Relaxed structures: Mg3Sc2Os

In Mg3Sc2Os, every Mg atom was replaced by Ca, Zn or In. Each began in the structure of Mg3Sc2Os, and the atoms and the lattice relaxed within its symmetry.

Mg3Sc2Os (P4/mmm), relaxed in vdW-DF3-opt1 (Quantum ESPRESSO):
{"group": "P4/mmm", "cell": {"a": 3.207, "c": 12.038}, "sites": [["Mg", "1a", 0, 0, 0], ["Mg", "2h", 0.5, 0.5, 0.177], ["Os", "1d", 0.5, 0.5, 0.5], ["Sc", "2g", 0, 0, 0.3729]]}

Mg3Sc2Os (P4/mmm), relaxed in r2SCAN+SOC (our DFT code):
{"group": "P4/mmm", "cell": {"a": 3.237, "c": 12.036}, "sites": [["Mg", "1a", 0, 0, 0], ["Mg", "2h", 0.5, 0.5, 0.1745], ["Os", "1d", 0.5, 0.5, 0.5], ["Sc", "2g", 0, 0, 0.3725]]}

Ca3Sc2Os (P4/mmm), relaxed in PBEsol (our DFT code):
{"group": "P4/mmm", "cell": {"a": 3.312, "c": 15.001}, "sites": [["Ca", "1a", 0, 0, 0], ["Ca", "2h", 0.5, 0.5, 0.2093], ["Os", "1d", 0.5, 0.5, 0.5], ["Sc", "2g", 0, 0, 0.401]]}

Ca3Sc2Os (P4/mmm), relaxed in vdW-DF3-opt1 (Quantum ESPRESSO):
{"group": "P4/mmm", "cell": {"a": 3.308, "c": 14.91}, "sites": [["Ca", "1a", 0, 0, 0], ["Ca", "2h", 0.5, 0.5, 0.2091], ["Os", "1d", 0.5, 0.5, 0.5], ["Sc", "2g", 0, 0, 0.4003]]}

Ca3Sc2Os (P4/mmm), relaxed in r2SCAN+SOC (our DFT code):
{"group": "P4/mmm", "cell": {"a": 3.354, "c": 15.268}, "sites": [["Ca", "1a", 0, 0, 0], ["Ca", "2h", 0.5, 0.5, 0.2103], ["Os", "1d", 0.5, 0.5, 0.5], ["Sc", "2g", 0, 0, 0.4025]]}

Ca3Sc2Os (P4/mmm), relaxed in HSE06 (our DFT code):
{"group": "P4/mmm", "cell": {"a": 3.373, "c": 15.134}, "sites": [["Ca", "1a", 0, 0, 0], ["Ca", "2h", 0.5, 0.5, 0.2112], ["Os", "1d", 0.5, 0.5, 0.5], ["Sc", "2g", 0, 0, 0.4022]]}

Zn3Sc2Os (P4/mmm), relaxed in PBEsol (our DFT code):
{"group": "P4/mmm", "cell": {"a": 3.239, "c": 9.242}, "sites": [["Os", "1d", 0.5, 0.5, 0.5], ["Sc", "2g", 0, 0, 0.3365], ["Zn", "1a", 0, 0, 0], ["Zn", "2h", 0.5, 0.5, 0.1497]]}

Zn3Sc2Os (P4/mmm), relaxed in vdW-DF3-opt1 (Quantum ESPRESSO):
{"group": "P4/mmm", "cell": {"a": 3.253, "c": 9.157}, "sites": [["Os", "1d", 0.5, 0.5, 0.5], ["Sc", "2g", 0, 0, 0.3353], ["Zn", "1a", 0, 0, 0], ["Zn", "2h", 0.5, 0.5, 0.1499]]}

Zn3Sc2Os (P4/mmm), relaxed in r2SCAN+SOC (our DFT code):
{"group": "P4/mmm", "cell": {"a": 3.27, "c": 9.271}, "sites": [["Os", "1d", 0.5, 0.5, 0.5], ["Sc", "2g", 0, 0, 0.3363], ["Zn", "1a", 0, 0, 0], ["Zn", "2h", 0.5, 0.5, 0.1489]]}

Zn3Sc2Os (P4/mmm), relaxed in HSE06 (our DFT code):
{"group": "P4/mmm", "cell": {"a": 3.254, "c": 9.596}, "sites": [["Os", "1d", 0.5, 0.5, 0.5], ["Sc", "2g", 0, 0, 0.342], ["Zn", "1a", 0, 0, 0], ["Zn", "2h", 0.5, 0.5, 0.1548]]}

In3Sc2Os (P4/mmm), unstable to distortion according to a learned potential, relaxed in PBEsol (our DFT code):
{"group": "P4/mmm", "cell": {"a": 3.165, "c": 12.887}, "sites": [["In", "1a", 0, 0, 0], ["In", "2h", 0.5, 0.5, 0.201], ["Os", "1d", 0.5, 0.5, 0.5], ["Sc", "2g", 0, 0, 0.3793]]}

In3Sc2Os (P4/mmm), unstable to distortion according to a learned potential, relaxed in vdW-DF3-opt1 (Quantum ESPRESSO):
{"group": "P4/mmm", "cell": {"a": 3.174, "c": 12.891}, "sites": [["In", "1a", 0, 0, 0], ["In", "2h", 0.5, 0.5, 0.2031], ["Os", "1d", 0.5, 0.5, 0.5], ["Sc", "2g", 0, 0, 0.3794]]}

In3Sc2Os (P4/mmm), unstable to distortion according to a learned potential, relaxed in r2SCAN+SOC (our DFT code):
{"group": "P4/mmm", "cell": {"a": 3.192, "c": 13.024}, "sites": [["In", "1a", 0, 0, 0], ["In", "2h", 0.5, 0.5, 0.2014], ["Os", "1d", 0.5, 0.5, 0.5], ["Sc", "2g", 0, 0, 0.38]]}

In3Sc2Os (P4/mmm), unstable to distortion according to a learned potential, relaxed in HSE06 (our DFT code):
{"group": "P4/mmm", "cell": {"a": 3.211, "c": 12.891}, "sites": [["In", "1a", 0, 0, 0], ["In", "2h", 0.5, 0.5, 0.1983], ["Os", "1d", 0.5, 0.5, 0.5], ["Sc", "2g", 0, 0, 0.3805]]}

In3Sc2Os (P4/mmm), unstable to distortion according to a learned potential, relaxed in rev-vdW-DF2 (CP2K):
{"group": "P4/mmm", "cell": {"a": 3.201, "c": 13.053}, "sites": [["In", "1a", 0, 0, 0], ["In", "2h", 0.5, 0.5, 0.2048], ["Os", "1d", 0.5, 0.5, 0.5], ["Sc", "2g", 0, 0, 0.3808]]}

Zn3Sc2Os (P4/mmm), held on the lattice of Mg3Sc2Os, relaxed in r2SCAN (our DFT code):
{"group": "P4/mmm", "cell": {"a": 3.238, "c": 12.031}, "sites": [["Os", "1d", 0.5, 0.5, 0.5], ["Sc", "2g", 0, 0, 0.3671], ["Zn", "1a", 0, 0, 0], ["Zn", "2h", 0.5, 0.5, 0.1494]]}

Zn3Sc2Os (P4/mmm), held on the lattice of Mg3Sc2Os, relaxed in PBEsol (our DFT code):
{"group": "P4/mmm", "cell": {"a": 3.202, "c": 12.091}, "sites": [["Os", "1d", 0.5, 0.5, 0.5], ["Sc", "2g", 0, 0, 0.3675], ["Zn", "1a", 0, 0, 0], ["Zn", "2h", 0.5, 0.5, 0.1528]]}

Zn3Sc2Os (P4/mmm), held on the lattice of Mg3Sc2Os, relaxed in vdW-DF3-opt1 (Quantum ESPRESSO):
{"group": "P4/mmm", "cell": {"a": 3.207, "c": 12.037}, "sites": [["Os", "1d", 0.5, 0.5, 0.5], ["Sc", "2g", 0, 0, 0.3668], ["Zn", "1a", 0, 0, 0], ["Zn", "2h", 0.5, 0.5, 0.1573]]}

Zn3Sc2Os (P4/mmm), held on the lattice of Mg3Sc2Os, relaxed in r2SCAN+SOC (our DFT code):
{"group": "P4/mmm", "cell": {"a": 3.237, "c": 12.036}, "sites": [["Os", "1d", 0.5, 0.5, 0.5], ["Sc", "2g", 0, 0, 0.3666], ["Zn", "1a", 0, 0, 0], ["Zn", "2h", 0.5, 0.5, 0.1491]]}

Zn3Sc2Os (P4/mmm), held on the lattice of Mg3Sc2Os, relaxed in HSE06 (our DFT code):
{"group": "P4/mmm", "cell": {"a": 3.217, "c": 12.35}, "sites": [["Os", "1d", 0.5, 0.5, 0.5], ["Sc", "2g", 0, 0, 0.3716], ["Zn", "1a", 0, 0, 0], ["Zn", "2h", 0.5, 0.5, 0.1659]]}
